Relaxed structures: Fdd2 Y3Ge5(001) on P63/mmc Ru(10-10)

2 cells of Y3Ge5(001) on 9 of Ru(10-10), with [1-10] along [1-21-1]; the film is strained by +4.8% and −0.6% in the plane and −1.1% along its normal. The learned potential PET-MAD placed the film on the substrate, for up to three pairs of terminations. DFT then relaxed up to 6 Å on each side of the interface, with the rest of the substrate held and the rest of the film rigid, and the same atoms of each slab alone.

The strained slab of Fdd2 Y3Ge5(001) alone (40 Ge and 24 Y atoms), relaxed in r2SCAN+rVV10:
64
Lattice="8.0975 4.2669 0 -8.0975 8.5338 0 0 0 25.92" pbc="T T F"
Ge 1.939 3.119 6.609
Ge 6.195 3.276 6.609
Ge -2.11 7.386 6.609
Ge 2.146 7.543 6.609
Y 0.019 1.064 7.837
Y 3.965 5.208 7.763
Y -4.03 5.331 7.837
Y 0.122 5.454 7.762
Y -0.083 9.475 7.763
Y -3.927 9.721 7.762
Ge -2.007 3.196 8.432
Ge -6.056 7.463 8.433
Ge 2.038 3.245 9.015
Ge 2.049 7.416 9.017
Ge -2.011 7.511 9.015
Ge -2 11.683 9.016
Ge -1.951 5.194 10.02
Ge 6.039 5.466 10.023
Ge -5.999 9.462 10.02
Ge 1.99 9.732 10.024
Ge 2.045 5.33 10.415
Ge -2.004 9.597 10.415
Y -0.02 3.128 11.312
Y 4.069 3.196 11.289
Y -4.068 7.395 11.312
Y 0.02 7.462 11.289
Y 4.107 7.534 11.312
Y 0.058 11.801 11.312
Ge 2.073 1.127 12.447
Ge -1.976 5.394 12.447
Ge 6.061 5.27 12.452
Ge 2.012 9.537 12.452
Ge 0.516 5.302 13.381
Ge 3.569 5.354 13.378
Ge -3.533 9.569 13.381
Ge -0.48 9.621 13.378
Ge 0.019 1.065 13.937
Ge -4.029 5.332 13.937
Y -2.011 3.196 14.673
Y -6.06 7.463 14.673
Y 2.072 3.174 14.762
Y 6.066 3.215 14.765
Y -1.977 7.441 14.762
Y 2.018 7.482 14.765
Ge 4.192 5.284 15.85
Ge -0.103 5.367 15.851
Ge -4.152 9.634 15.851
Ge 0.143 9.551 15.85
Ge 0.028 3.026 16.891
Ge -4.021 7.293 16.891
Ge 4.061 7.628 16.893
Ge 0.012 11.895 16.893
Ge 4.067 3.192 17.391
Ge 0.019 7.459 17.391
Y 2.044 5.329 18.066
Y -2.005 9.596 18.066
Y -2.06 5.21 18.259
Y 6.141 5.455 18.261
Y -6.109 9.477 18.259
Y 2.092 9.722 18.261
Ge 0.115 3.291 19.307
Ge 3.966 7.373 19.306
Ge -3.934 7.558 19.307
Ge -0.082 11.64 19.306
